Relaxed structures from a DFT study of these cases:
- an As dangling bond (backed by one As, one Ga and one In) with O in place of the As near the interface of Al2O3 on As-terminated In0.5Ga0.5As(001)
- an As dangling bond (backed by one As, one Ga and one In) near the interface of Al2O3 on As-terminated In0.5Ga0.5As(001)

They can include metastable forms and reference structures, such as a clean host or a free molecule. Learned potentials proposed many of the starting structures, and made any amorphous part.

A periodic cell (Al58As55Ga24H3In24O82, charge -2), relaxed in r2SCAN:
246
Lattice="11.849 0 0 0 11.7451 0 -0.5169 -0.4714 31.2563" pbc="T T T"
As 0.912 0.687 0.178
As 7.962 2.057 0.223
As 4.125 4.664 0.185
As 8.098 7.707 0.223
As 10.596 4.735 0.381
H 5.228 5.676 0.45
As 0.617 6.415 0.5
As 3.418 9.277 0.602
As 9.577 9.658 0.632
In 11.757 2.666 1.564
In 5.733 8.658 1.56
Ga 2.595 11.385 1.593
In 5.684 2.859 1.664
Ga 8.486 11.697 1.731
Ga 8.958 5.86 1.831
Ga 2.583 5.624 1.891
In 11.64 8.522 1.893
As 4.059 1.216 2.999
As 10.041 1.3 3.118
As 7.336 4.336 3.103
As 4.131 7.102 3.18
As 7.211 10.105 3.195
As 1.374 4.027 3.291
As 1.341 10.048 3.303
As 10.074 7.193 3.509
Ga 8.631 2.739 4.581
In 5.593 11.567 4.647
Ga 2.79 2.622 4.681
In 5.649 5.614 4.699
Ga 2.744 8.536 4.683
In 11.521 11.513 4.69
In 11.662 5.545 4.782
Ga 8.581 8.653 4.773
As 1.359 1.189 6.131
As 7.26 1.264 6.082
As 4.063 10.04 6.141
As 4.109 4.092 6.174
As 9.965 4.123 6.157
As 1.396 7.076 6.182
As 7.214 7.127 6.166
As 9.963 10.073 6.216
In 11.603 2.662 7.62
Ga 2.726 5.574 7.64
Ga 8.603 5.636 7.608
In 11.586 8.536 7.638
Ga 2.68 11.454 7.635
Ga 8.585 11.546 7.632
In 5.693 2.65 7.677
In 5.627 8.576 7.673
As 4.065 1.157 9.095
As 9.984 1.22 9.085
As 1.334 4.133 9.097
As 7.259 4.185 9.103
As 4.052 7.05 9.11
As 9.973 7.061 9.091
As 1.318 10.005 9.112
As 7.237 10.06 9.103
Ga 2.693 2.623 10.558
Ga 8.647 2.719 10.55
In 5.642 5.608 10.633
In 11.555 5.579 10.6
Ga 2.635 8.464 10.59
Ga 8.601 8.56 10.556
In 11.566 11.492 10.588
In 5.628 11.456 10.652
As 1.302 1.218 12.049
As 7.275 1.272 11.993
As 4.019 4.091 12.03
As 4.02 9.904 12.025
As 9.991 9.989 12.018
As 10.027 4.062 12.095
As 1.275 7.016 12.086
As 7.265 7.094 12.053
Ga 2.625 11.381 13.447
Ga 8.653 11.537 13.421
In 5.655 2.674 13.525
Ga 8.693 5.623 13.484
Ga 2.539 5.399 13.578
In 5.596 8.463 13.59
In 11.523 8.502 13.587
In -0.153 2.715 13.704
As 3.998 1.128 14.823
As 7.126 10.237 14.803
As 3.935 6.889 14.912
As 10.107 1.058 15.041
As 7.204 4.299 14.983
As 1.282 9.999 14.995
As 9.876 7.089 15.062
As 1.175 4.268 15.313
Ga 8.428 2.505 16.009
Ga 8.392 8.727 16.205
Ga 2.563 2.47 16.345
Ga 2.614 8.397 16.415
In 5.363 11.366 16.444
In 5.422 5.545 16.62
In -0.279 11.217 16.84
In 11.302 7.129 17.427
O 1.453 7.479 17.462
As 6.404 7.836 17.542
H 8.31 0.154 17.704
As 7.238 1.238 17.709
As 4.472 3.316 17.748
As 1.995 0.504 17.78
As 4.462 9.385 17.894
As 9.925 9.428 17.989
As 10.162 4.919 18.347
Al 3.071 4.06 19.432
O 9.853 0.025 19.751
O 1.527 4.826 19.788
O 0.097 2.258 19.889
Al -0.095 4.053 19.904
O 6.992 5.943 19.869
Al 6.993 7.909 19.908
Al 1.569 1.208 20.037
Al 7.566 1.842 20.099
Al 8.757 5.811 20.065
O 7.022 9.691 20.09
Al 8.576 10.669 20.143
O 4.705 0.434 20.313
Al 10.489 1.419 20.395
O 9.153 2.605 20.454
O 3.933 5.253 20.533
O 8.772 7.591 20.533
Al 5.841 10.935 20.647
Al 4.587 2.071 20.651
O 2.801 2.585 20.658
O 6.211 2.873 20.681
O 7.376 0.22 20.803
Al 5.58 5.813 20.883
Al 2.253 5.968 21.035
O 5.564 7.579 21.118
O 1.08 0.065 21.26
O 2.729 7.649 21.401
O 0.495 6.481 21.605
O 11.278 3.919 21.708
O 8.829 5.065 21.701
Al 9.857 8.399 21.745
O -0.252 8.975 21.809
O 9.224 10.071 21.776
Al 4.258 8.417 21.98
O 4.867 10.126 21.997
Al 9.39 3.426 22.084
O 10.487 1.191 22.218
Al 1.153 7.975 22.342
Al 0.677 10.511 22.292
Al 6.265 3.375 22.443
O 6.296 5.184 22.428
O 4.505 2.732 22.454
O 2.13 4.89 22.513
O 7.879 2.588 22.667
Al 2.813 3.288 22.678
Al 0.322 5.111 22.669
Al 9.801 11.36 22.823
Al 7.95 6.005 22.937
O 1.966 9.548 22.996
O 9.322 7.283 23.065
Al -0.378 2.197 23.325
O 1.342 2.564 23.314
O 11.345 10.942 23.624
Al 4.884 11.056 23.553
O 5.965 0.811 23.716
O 4.158 7.821 23.696
O 10.124 3.25 23.791
O 8.555 0.026 23.971
Al 7.55 1.507 24.015
O 3.601 0.593 24.088
O 1.315 7.439 24.058
O 6.166 3.209 24.308
O -0.272 5.301 24.343
O 7.104 7.127 24.265
Al 4.703 2.013 24.402
O 8.31 4.977 24.414
O 6.218 10.076 24.355
Al 2.642 8.695 24.507
O 3.312 3.354 24.612
Al 8.838 7.654 24.743
Al 5.415 7.261 24.789
O 3.838 10.058 24.809
O 9.098 9.31 24.946
O 0.001 1.526 24.951
Al 9.991 4.607 25.017
Al 7.835 10.431 24.954
Al 6.693 4.694 25.094
Al -0.14 -0.183 25.241
Al 1.603 2.456 25.19
O 5.139 5.554 25.275
Al 0.913 6.243 25.295
Al 3.047 -0.237 25.619
O 7.982 1.722 25.784
Al 3.641 4.666 25.802
O 1.339 10.793 25.797
O 2.541 5.976 25.935
O 9.714 6.694 25.937
Al 5.385 9.942 25.968
O 5.006 1.983 26.242
O 2.499 1.339 26.27
O 1.071 3.711 26.265
O 5.359 8.178 26.318
O 2.305 8.524 26.276
O 10.388 0.126 26.426
O 9.902 3.584 26.486
Al 9.624 1.778 26.551
O 7.116 10.39 26.589
Al 6.622 2.368 26.731
O 6.839 4.136 26.743
O 0.388 6.789 26.904
O 4.408 11.139 26.883
Al 10.635 7.547 27.219
O 11.18 9.26 27.226
Al 1.167 9.612 27.261
O 3.588 3.891 27.443
Al 3.569 2.063 27.508
Al 2.22 7.07 27.451
Al 10.683 10.865 27.897
Al 1.152 3.671 27.992
Al 5.246 7.676 28.039
Al 7.751 10.047 28.204
O 9.443 1.968 28.344
Al 9.737 3.753 28.325
Al 6.788 4.886 28.333
O 3.876 6.577 28.251
O 8.464 8.468 28.274
O 0.537 11.156 28.298
O 6.96 2.054 28.403
O 6.623 6.623 28.394
O 1.912 2.151 28.623
O 1.82 8.515 28.61
Al 4.803 11.243 28.639
O -0.442 4.128 28.707
O 1.739 5.31 28.712
O 9.117 11.132 28.666
O 8.494 4.959 28.759
O 10.4 6.777 28.822
O 4.743 9.199 28.805
O 4.517 1.368 28.878
Al 3.655 4.926 28.964
O 6.608 11.184 29.01
Al 8.479 6.884 29.069
Al 8.066 0.827 29.163
O 5.476 4.136 29.232
O 3.035 11.084 29.229
Al 1.594 0.476 29.326
Al -0.016 5.76 29.336
Al 3.088 9.317 29.577
Al 5.73 2.382 29.677
H 9.497 9.408 30.464

A periodic cell (Al58As55Ga24H3In24O82, charge +2), relaxed in HSE06:
246
Lattice="11.849 0 0 0 11.7451 0 -0.5169 -0.4714 31.2563" pbc="T T T"
As 0.911 0.731 0.237
As 4.16 4.734 0.225
As 7.963 2.082 0.259
As 8.12 7.757 0.283
As 10.667 4.863 0.416
H 5.264 5.765 0.405
As 0.677 6.523 0.509
As 3.459 9.348 0.654
As 9.599 9.707 0.651
In 5.8 8.748 1.545
In 11.818 2.775 1.556
Ga 2.659 11.485 1.598
Ga 8.53 0.02 1.747
In 5.726 2.956 1.681
Ga 2.634 5.746 1.903
Ga 9.017 5.957 1.873
In 11.702 8.638 1.871
As 4.116 1.326 3.008
As 10.097 1.409 3.102
As 7.391 4.428 3.106
As 4.202 7.219 3.174
As 7.251 10.199 3.204
As 1.422 4.142 3.29
As 1.401 10.15 3.298
As 10.158 7.319 3.512
In 5.667 -0.049 4.629
Ga 8.7 2.852 4.56
In 11.595 11.641 4.644
Ga 2.858 2.752 4.658
In 5.726 5.742 4.669
Ga 2.82 8.661 4.66
Ga 8.66 8.785 4.746
In 11.74 5.68 4.76
As 1.422 1.32 6.101
As 7.325 1.394 6.079
As 10.032 4.271 6.133
As 7.29 7.258 6.137
As 4.136 10.182 6.128
As 4.185 4.234 6.151
As 1.478 7.207 6.171
As 10.046 10.216 6.19
In 11.682 2.815 7.539
Ga 8.676 -0.053 7.585
In 5.777 2.817 7.63
Ga 2.828 5.726 7.597
Ga 8.679 5.79 7.561
In 5.729 8.733 7.604
In 11.674 8.688 7.57
Ga 2.765 11.622 7.584
As 10.056 1.41 9.035
As 1.415 4.277 9.04
As 4.151 1.335 9.068
As 7.334 4.35 9.087
As 4.185 7.207 9.074
As 10.058 7.231 9.05
As 1.392 10.175 9.059
As 7.33 10.204 9.07
In 11.656 -0.045 10.471
Ga 2.789 2.825 10.488
Ga 8.708 2.874 10.497
In 11.608 5.694 10.476
Ga 2.773 8.671 10.451
Ga 8.721 8.741 10.499
In 5.757 -0.089 10.556
In 5.769 5.797 10.609
As 1.351 7.193 11.886
As 4.161 10.092 11.923
As 1.385 1.413 11.977
As 7.345 1.462 11.989
As 4.135 4.269 12.015
As 10.047 10.275 11.95
As 10.105 4.221 12.06
As 7.451 7.258 12.086
Ga 2.791 -0.132 13.267
Ga 2.665 5.736 13.344
In -0.158 8.766 13.269
Ga 8.735 0.041 13.439
In 5.781 2.88 13.531
Ga 8.761 5.658 13.528
In 5.771 8.712 13.462
In -0.2 2.752 13.598
As 4.06 1.338 14.758
As 4.115 7.057 14.773
As 9.828 7.614 14.783
As 1.408 10.199 14.761
As 7.16 10.506 14.806
As 1.389 4.308 15.076
As 7.334 4.392 15.102
As 10.137 1.261 15.161
Ga 3.166 8.968 15.866
O 10.977 7.568 16.327
Ga 8.328 9.008 16.261
In 5.457 -0.057 16.438
Ga 2.688 2.507 16.43
Ga 8.633 2.786 16.44
In 11.533 5.534 16.615
In 5.487 5.7 16.555
In -0.161 11.274 16.615
As 6.394 7.999 17.523
As 10.467 8.996 17.557
As 2.033 0.48 17.719
As 4.524 3.519 17.686
H 8.327 0.236 17.805
As 4.507 9.606 17.779
As 7.269 1.327 17.866
As 9.941 4.428 18.32
Al 3.028 3.94 19.43
O 1.421 4.66 19.741
O 9.719 11.401 19.708
O 6.874 5.932 19.813
O 0.01 1.944 19.945
Al -0.132 3.724 19.907
Al 6.897 7.87 19.916
Al 1.569 1.012 20.031
Al 8.622 5.742 20.008
O 6.949 9.652 20.163
O 4.621 0.319 20.326
Al 7.464 1.765 20.326
O 2.777 2.413 20.446
O 8.767 7.512 20.398
Al 10.437 1.002 20.496
O 9.167 2.301 20.521
O 3.83 5.159 20.542
Al 8.393 10.658 20.501
O 6.045 2.782 20.725
Al 4.465 1.919 20.797
Al 5.727 10.852 20.777
Al 5.471 5.766 20.874
O 7.232 0.156 21.033
Al 2.148 5.829 21.05
O 5.446 7.537 21.084
O 1.13 -0.147 21.249
O 2.647 7.508 21.407
O 11.164 3.856 21.611
O 8.739 4.95 21.606
O 0.406 6.372 21.596
Al 9.845 8.233 21.688
O -0.304 8.87 21.841
O 9.141 9.859 21.882
Al 9.349 3.311 22.019
Al 4.136 8.323 22.04
O 4.768 10.033 22.071
O 10.519 0.735 22.278
O 6.232 5.129 22.389
Al 1.093 7.843 22.385
Al 0.647 10.39 22.364
O 4.343 2.666 22.494
Al 6.135 3.333 22.47
O 2.001 4.764 22.511
O 7.768 2.536 22.592
Al 0.198 4.99 22.651
Al 2.726 3.261 22.942
Al 7.913 5.88 22.942
O 9.268 7.15 22.993
O 1.943 9.388 23.021
Al 9.723 10.818 23.248
Al 11.415 1.837 23.353
O 1.243 2.441 23.367
Al 4.787 10.97 23.638
O 5.883 0.756 23.722
O 10.088 2.988 23.677
O 4.104 7.71 23.732
O 11.407 10.707 23.819
O 8.47 0.02 24.02
Al 7.471 1.479 24.005
O 1.233 7.29 24.083
O 3.545 0.505 24.166
O 7.082 7.041 24.235
O 6.107 3.147 24.301
O -0.4 5.157 24.332
O 8.304 4.831 24.391
O 6.134 10.032 24.418
Al 4.647 1.917 24.49
O 9.038 9.433 24.519
Al 8.796 7.709 24.633
Al 2.574 8.56 24.576
O 3.249 3.297 24.689
Al 5.389 7.171 24.806
Al 9.956 4.28 24.914
O 3.762 9.951 24.876
O -0.042 1.361 25.021
Al 7.72 10.457 24.998
Al 6.673 4.609 25.131
Al 1.491 2.344 25.282
O 5.113 5.466 25.288
Al 0.804 6.105 25.337
Al -0.143 -0.327 25.413
Al 3.021 -0.322 25.713
O 7.889 1.657 25.802
Al 3.606 4.619 25.875
O 1.352 10.717 25.944
O 2.454 5.878 25.955
O 9.575 6.968 25.956
Al 5.33 9.83 26.034
O 2.464 1.276 26.321
O 4.953 1.954 26.289
O 0.968 3.642 26.287
O 5.335 8.071 26.334
O 2.217 8.41 26.324
O 10.308 0.016 26.492
O 9.854 3.434 26.454
Al 9.518 1.647 26.613
O 7.123 10.233 26.627
Al 6.565 2.308 26.793
O 6.815 4.072 26.771
O 0.285 6.703 26.92
O 4.422 11.093 26.902
Al 10.569 7.54 27.264
O 11.141 9.237 27.274
Al 1.131 9.529 27.356
O 3.514 3.836 27.49
Al 2.134 6.961 27.497
Al 3.497 2.018 27.579
Al 1.102 3.636 28.02
Al 10.629 10.808 28.008
Al 5.205 7.593 28.07
Al 9.691 3.687 28.316
O 3.832 6.5 28.252
Al 7.701 9.991 28.291
O 9.378 1.912 28.377
O 6.908 1.992 28.448
Al 6.758 4.828 28.371
O 8.421 8.438 28.38
O 0.47 11.107 28.384
O 6.589 6.562 28.451
O 1.862 2.112 28.65
O 11.348 4.08 28.708
O 1.676 5.277 28.722
O 1.78 8.428 28.667
O 9.056 11.095 28.741
Al 4.758 11.198 28.671
O 8.464 4.891 28.773
O 10.336 6.734 28.847
O 4.705 9.135 28.795
O 4.465 1.316 28.925
Al 3.616 4.876 29.007
O 6.553 11.143 29.04
Al 8.442 6.84 29.12
Al 8.005 0.78 29.231
O 5.432 4.072 29.236
O 2.982 11.021 29.2
Al 1.553 0.435 29.369
Al -0.099 5.711 29.371
Al 3.06 9.259 29.596
Al 5.681 2.334 29.719
H 9.492 9.44 30.476

A periodic cell (Al58As55Ga24H3In24O82, charge +1, net moment 1 μB), relaxed in HSE06:
246
Lattice="11.849 0 0 0 11.7451 0 -0.5169 -0.4714 31.2563" pbc="T T T"
As 0.915 0.726 0.224
As 4.145 4.714 0.21
As 7.954 2.075 0.256
As 8.109 7.742 0.273
As 10.643 4.824 0.401
H 5.248 5.742 0.412
As 0.652 6.489 0.504
As 3.448 9.329 0.642
As 9.587 9.688 0.656
In 11.799 2.748 1.562
In 5.779 8.724 1.553
Ga 2.642 11.46 1.599
In 5.706 2.931 1.683
Ga 8.515 -0.001 1.754
Ga 2.614 5.713 1.899
Ga 8.994 5.926 1.858
In 11.681 8.601 1.883
As 4.097 1.298 3.011
As 10.081 1.382 3.11
As 7.37 4.404 3.108
As 4.179 7.189 3.176
As 7.236 10.17 3.209
As 1.401 4.114 3.294
As 1.381 10.124 3.298
As 10.127 7.278 3.509
Ga 8.678 2.824 4.571
In 5.642 11.659 4.637
Ga 2.833 2.718 4.669
In 5.701 5.711 4.681
Ga 2.795 8.631 4.668
In 11.577 11.61 4.66
In 11.704 5.64 4.77
Ga 8.637 8.745 4.76
As 1.403 1.287 6.121
As 7.303 1.357 6.077
As 4.113 10.148 6.139
As 4.157 4.201 6.159
As 10.011 4.225 6.155
As 1.434 7.18 6.164
As 7.266 7.22 6.156
As 10.027 10.177 6.196
Ga 8.653 -0.092 7.591
In 5.748 2.769 7.637
In 11.658 2.769 7.582
Ga 2.771 5.69 7.592
Ga 8.654 5.745 7.59
In 5.701 8.696 7.63
In 11.653 8.66 7.602
Ga 2.745 11.583 7.615
As 4.13 1.299 9.094
As 10.045 1.332 9.06
As 1.389 4.246 9.066
As 7.304 4.288 9.096
As 4.104 7.181 9.053
As 10.037 7.196 9.067
As 1.373 10.141 9.099
As 7.311 10.177 9.078
Ga 2.757 2.781 10.529
Ga 8.701 2.811 10.507
In 5.655 5.727 10.548
In 11.6 5.682 10.518
Ga 2.737 8.626 10.514
Ga 8.686 8.702 10.519
In 5.742 -0.129 10.588
In 11.636 -0.107 10.551
As 1.344 1.402 12.037
As 7.352 1.398 12.022
As 4.098 4.226 12.047
As 10.066 4.189 12.044
As 1.332 7.159 11.972
As 7.288 7.208 11.951
As 4.141 10.068 11.967
As 10.061 10.167 12.023
Ga 2.761 -0.157 13.313
Ga 2.621 5.655 13.44
Ga 8.6 5.664 13.352
Ga 8.769 -0.02 13.471
In 5.768 2.829 13.54
In 11.612 8.62 13.452
In 5.771 8.669 13.489
In -0.178 2.85 13.668
As 4.079 1.287 14.795
As 4.103 7.036 14.81
As 9.855 7.168 14.786
As 1.398 10.155 14.816
As 7.322 10.334 14.858
As 7.316 4.379 15.049
As 10.146 1.309 15.177
As 1.316 4.403 15.224
Ga 3.163 8.936 15.946
Ga 8.52 8.701 16.211
In 5.588 -0.122 16.382
Ga 2.734 2.612 16.408
Ga 8.712 2.916 16.483
In 11.367 6.012 16.534
In 0.022 -0.211 16.621
In 5.522 5.678 16.558
O -0.086 7.944 17.38
As 6.49 7.949 17.521
As 10.637 9.258 17.556
As 4.572 3.512 17.735
H 8.414 0.311 17.775
As 2.19 0.596 17.781
As 7.321 1.365 17.808
As 4.626 9.59 17.783
As 10.002 4.54 18.267
Al 3.037 3.962 19.445
O 9.711 11.446 19.721
O 1.436 4.679 19.752
O 6.901 5.942 19.841
O 0.014 1.976 19.941
Al -0.137 3.766 19.871
Al 6.931 7.872 19.92
Al 8.653 5.737 19.994
Al 1.581 1.067 20.069
Al 7.479 1.77 20.246
O 6.964 9.656 20.163
O 4.613 0.351 20.322
O 8.806 7.524 20.385
Al 10.438 1.039 20.495
O 9.164 2.326 20.518
Al 8.395 10.678 20.498
O 2.78 2.477 20.575
O 3.846 5.181 20.556
O 6.091 2.801 20.722
Al 5.72 10.865 20.733
Al 4.502 1.956 20.787
Al 5.49 5.779 20.885
O 7.221 0.178 20.997
Al 2.155 5.852 21.046
O 5.468 7.549 21.09
O 1.137 -0.111 21.265
O 2.658 7.532 21.406
O 11.172 3.876 21.593
O 8.758 4.969 21.611
O 0.415 6.394 21.601
Al 9.856 8.252 21.686
O -0.294 8.895 21.838
O 9.149 9.88 21.88
Al 9.362 3.329 22.014
Al 4.153 8.34 22.028
O 4.776 10.053 22.05
O 10.522 0.754 22.277
O 6.252 5.142 22.403
Al 1.103 7.865 22.38
Al 0.656 10.413 22.364
O 4.403 2.672 22.503
Al 6.179 3.344 22.47
O 2.014 4.781 22.507
O 7.803 2.562 22.629
Al 0.211 4.998 22.638
Al 2.739 3.243 22.838
Al 7.933 5.894 22.939
O 9.275 7.173 22.992
O 1.95 9.412 23.019
Al 9.738 10.85 23.235
Al 11.433 1.854 23.339
O 1.259 2.447 23.328
Al 4.805 10.988 23.619
O 5.904 0.764 23.736
O 10.119 3.01 23.672
O 4.116 7.731 23.725
O 11.416 10.729 23.818
O 8.484 0.036 24.023
Al 7.486 1.497 24.015
O 3.557 0.522 24.144
O 1.246 7.317 24.081
O 7.093 7.051 24.243
O 6.129 3.161 24.311
O -0.386 5.179 24.324
O 8.325 4.854 24.396
O 6.145 10.034 24.401
Al 4.657 1.942 24.462
O 9.05 9.448 24.518
O 3.246 3.306 24.645
Al 8.805 7.726 24.632
Al 2.587 8.582 24.565
Al 5.397 7.184 24.798
Al 9.976 4.294 24.908
O 3.776 9.972 24.863
O -0.012 1.386 25.005
Al 7.728 10.467 24.983
Al 6.688 4.634 25.121
Al 1.528 2.375 25.239
O 5.119 5.48 25.275
Al 0.822 6.12 25.323
Al -0.123 -0.295 25.404
Al 3.035 -0.299 25.693
O 7.903 1.67 25.811
Al 3.607 4.623 25.839
O 2.472 5.899 25.944
O 1.367 10.736 25.936
O 9.585 6.99 25.958
Al 5.337 9.846 26.017
O 2.475 1.297 26.3
O 4.957 1.975 26.274
O 0.991 3.664 26.262
O 5.339 8.088 26.327
O 2.236 8.432 26.317
O 10.333 0.046 26.49
O 9.87 3.452 26.453
Al 9.53 1.668 26.615
O 7.129 10.248 26.614
Al 6.569 2.332 26.78
O 6.825 4.095 26.764
O 0.302 6.719 26.91
O 4.43 11.109 26.891
Al 10.59 7.556 27.256
O 11.154 9.254 27.27
Al 1.146 9.549 27.345
O 3.521 3.854 27.468
Al 2.151 6.981 27.483
Al 3.509 2.035 27.557
Al 1.117 3.652 27.995
Al 10.643 10.828 28
Al 5.214 7.612 28.062
Al 9.702 3.706 28.316
O 3.842 6.519 28.25
Al 7.71 10.011 28.278
O 9.386 1.932 28.379
O 6.913 2.017 28.44
Al 6.765 4.846 28.362
O 6.597 6.579 28.437
O 8.424 8.458 28.385
O 0.486 11.123 28.375
O 1.87 2.127 28.633
O 11.363 4.097 28.691
O 1.688 5.292 28.708
O 1.791 8.446 28.657
O 9.065 11.114 28.727
Al 4.766 11.215 28.658
O 8.473 4.912 28.764
O 10.351 6.751 28.839
O 4.715 9.152 28.79
O 4.471 1.333 28.91
Al 3.624 4.889 28.989
O 6.562 11.164 29.025
Al 8.45 6.856 29.11
Al 8.009 0.799 29.221
O 5.437 4.093 29.228
O 2.995 11.036 29.2
Al 1.566 0.452 29.361
Al -0.081 5.726 29.354
Al 3.07 9.273 29.591
Al 5.683 2.352 29.711
H 9.484 9.433 30.484

A periodic cell (Al58As55Ga24H3In24O82), relaxed in HSE06:
246
Lattice="11.849 0 0 0 11.7451 0 -0.5169 -0.4714 31.2563" pbc="T T T"
As 0.931 0.74 0.221
As 7.949 2.08 0.237
As 4.147 4.713 0.195
As 8.115 7.743 0.268
As 10.65 4.826 0.394
H 5.247 5.743 0.396
As 0.657 6.493 0.49
As 3.459 9.339 0.635
As 9.592 9.692 0.652
In 11.803 2.754 1.567
In 5.785 8.723 1.558
Ga 2.65 11.466 1.602
Ga 8.518 0.004 1.75
In 5.711 2.937 1.679
Ga 2.619 5.713 1.891
Ga 9.001 5.928 1.856
In 11.687 8.601 1.882
As 4.106 1.301 3.015
As 10.084 1.384 3.111
As 7.376 4.407 3.109
As 4.183 7.187 3.176
As 7.244 10.172 3.211
As 1.408 4.12 3.297
As 1.387 10.127 3.298
As 10.134 7.278 3.51
Ga 8.683 2.826 4.581
In 5.649 11.66 4.648
Ga 2.838 2.721 4.678
In 5.707 5.712 4.691
Ga 2.801 8.632 4.676
In 11.582 11.61 4.669
In 11.712 5.643 4.782
Ga 8.646 8.745 4.77
As 1.409 1.288 6.129
As 7.31 1.359 6.087
As 4.121 10.146 6.147
As 4.165 4.199 6.169
As 10.019 4.226 6.163
As 1.442 7.182 6.176
As 7.274 7.221 6.163
As 10.035 10.176 6.209
Ga 8.659 -0.092 7.612
In 11.664 2.769 7.602
Ga 2.779 5.69 7.612
Ga 8.663 5.747 7.609
In 5.711 8.697 7.65
In 11.663 8.659 7.628
Ga 2.751 11.581 7.631
In 5.755 2.767 7.658
As 4.137 1.291 9.11
As 10.052 1.331 9.078
As 1.395 4.245 9.083
As 7.313 4.289 9.11
As 4.115 7.179 9.069
As 10.044 7.195 9.088
As 1.387 10.14 9.119
As 7.317 10.177 9.097
Ga 8.708 2.813 10.536
Ga 2.754 8.623 10.547
In 5.741 -0.139 10.624
In 11.638 -0.116 10.579
Ga 2.762 2.773 10.552
In 5.668 5.728 10.575
In 11.607 5.68 10.553
Ga 8.698 8.708 10.554
As 7.355 1.397 12.038
As 1.347 7.158 11.994
As 7.297 7.209 11.975
As 4.156 10.053 12.013
As 1.351 1.392 12.055
As 4.107 4.22 12.06
As 10.072 4.188 12.073
As 10.071 10.167 12.058
Ga 2.754 -0.174 13.355
Ga 8.621 5.685 13.395
Ga 8.771 -0.006 13.513
Ga 2.635 5.647 13.467
In -0.215 8.615 13.498
In 5.772 2.824 13.566
In 5.8 8.659 13.554
In -0.176 2.827 13.7
As 4.083 1.277 14.816
As 9.868 7.19 14.819
As 4.11 7.021 14.851
As 1.388 10.167 14.871
As 7.374 10.306 14.904
As 7.316 4.38 15.066
As 10.173 1.282 15.209
As 1.33 4.384 15.233
Ga 3.132 8.912 15.987
Ga 8.746 8.828 16.335
In 5.594 -0.158 16.378
Ga 2.708 2.572 16.433
Ga 8.734 2.909 16.47
In 11.422 6.042 16.533
In 5.55 5.683 16.614
In -0.124 11.327 16.756
O 0.073 7.887 17.368
As 6.546 7.972 17.499
H 8.411 0.301 17.75
As 2.109 0.579 17.777
As 7.322 1.358 17.779
As 4.555 3.479 17.766
As 4.64 9.568 17.802
As 10.731 9.105 17.931
As 9.995 4.553 18.242
Al 3.009 3.966 19.446
O 9.671 -0.272 19.706
O 1.413 4.682 19.749
O 6.868 5.915 19.819
Al -0.166 3.77 19.856
Al 6.909 7.865 19.898
O -0.002 1.981 19.957
Al 8.622 5.722 19.971
Al 1.564 1.065 20.072
Al 7.477 1.76 20.204
O 6.944 9.651 20.162
O 4.59 0.369 20.312
O 8.75 7.497 20.408
Al 10.418 1.046 20.485
O 9.15 2.331 20.512
Al 8.374 10.674 20.48
O 3.825 5.183 20.555
Al 4.513 1.986 20.737
O 2.752 2.502 20.653
O 6.112 2.811 20.704
Al 5.693 10.867 20.694
Al 5.474 5.772 20.877
O 7.197 0.179 20.974
Al 2.135 5.859 21.038
O 5.454 7.541 21.084
O 1.129 -0.105 21.279
O 2.642 7.536 21.405
O 11.152 3.883 21.584
O 8.741 4.963 21.596
O 0.401 6.399 21.601
Al 9.846 8.254 21.649
O -0.306 8.897 21.85
O 9.14 9.883 21.863
Al 9.349 3.331 22.003
Al 4.144 8.341 22.012
O 4.757 10.057 22.029
O 10.503 0.745 22.268
O 6.245 5.145 22.4
Al 1.089 7.865 22.382
Al 0.646 10.41 22.362
O 4.425 2.668 22.485
Al 6.187 3.343 22.455
O 2 4.771 22.491
O 7.804 2.563 22.635
Al 0.202 4.994 22.625
Al 2.722 3.203 22.72
Al 7.933 5.903 22.914
O 9.279 7.175 22.979
O 1.937 9.412 23.023
Al 9.733 10.856 23.213
Al 11.425 1.847 23.319
O 1.249 2.435 23.292
Al 4.798 10.991 23.596
O 5.899 0.759 23.742
O 10.115 3.004 23.661
O 4.11 7.738 23.714
O 11.407 10.738 23.815
O 8.477 0.032 24.014
Al 7.48 1.493 24.007
O 3.547 0.524 24.119
O 1.244 7.311 24.081
O 7.092 7.05 24.235
O 6.127 3.164 24.304
O -0.393 5.177 24.313
Al 4.645 1.954 24.427
O 8.327 4.861 24.377
O 6.134 10.023 24.38
O 9.045 9.446 24.508
O 3.231 3.302 24.6
Al 8.809 7.724 24.615
Al 2.583 8.58 24.554
Al 5.393 7.189 24.781
Al 9.971 4.291 24.887
O 3.769 9.978 24.851
O -0.011 1.401 24.992
Al 7.717 10.459 24.96
Al 6.685 4.647 25.092
Al 1.54 2.394 25.194
O 5.111 5.484 25.254
Al 0.825 6.1 25.314
Al -0.122 -0.278 25.392
Al 3.028 -0.288 25.671
O 7.902 1.675 25.801
Al 3.598 4.616 25.797
O 2.48 5.906 25.934
O 1.362 10.747 25.932
O 9.581 6.997 25.953
Al 5.325 9.85 25.996
O 0.999 3.683 26.228
O 2.468 1.309 26.275
O 4.947 1.985 26.251
O 5.331 8.092 26.313
O 2.233 8.442 26.309
O 9.868 3.457 26.438
O 10.337 0.056 26.482
Al 9.527 1.674 26.599
O 7.118 10.252 26.596
O 6.824 4.109 26.74
Al 6.561 2.347 26.75
O 0.306 6.715 26.901
O 4.423 11.117 26.875
Al 10.597 7.556 27.24
O 11.153 9.256 27.265
Al 1.145 9.558 27.336
O 3.515 3.86 27.442
Al 3.507 2.042 27.527
Al 2.155 6.989 27.466
Al 1.118 3.659 27.965
Al 5.213 7.619 28.047
Al 10.639 10.832 27.987
O 3.84 6.529 28.244
Al 9.699 3.714 28.296
Al 6.764 4.853 28.339
Al 7.7 10.023 28.259
O 9.38 1.941 28.365
O 6.905 2.03 28.414
O 6.596 6.586 28.425
O 8.409 8.471 28.388
O 0.479 11.127 28.373
O 1.863 2.132 28.61
O 1.791 8.452 28.649
Al 4.76 11.226 28.638
O 11.363 4.105 28.666
O 1.69 5.291 28.695
O 9.058 11.123 28.709
O 8.47 4.918 28.75
O 10.349 6.758 28.826
O 4.715 9.16 28.777
O 4.463 1.343 28.889
Al 3.622 4.892 28.966
O 6.555 11.179 29.006
Al 8.446 6.863 29.098
Al 8.002 0.812 29.197
O 5.432 4.102 29.206
O 2.993 11.043 29.188
Al 1.565 0.461 29.346
Al -0.079 5.73 29.334
Al 3.072 9.279 29.581
Al 5.677 2.36 29.687
H 9.489 9.438 30.479
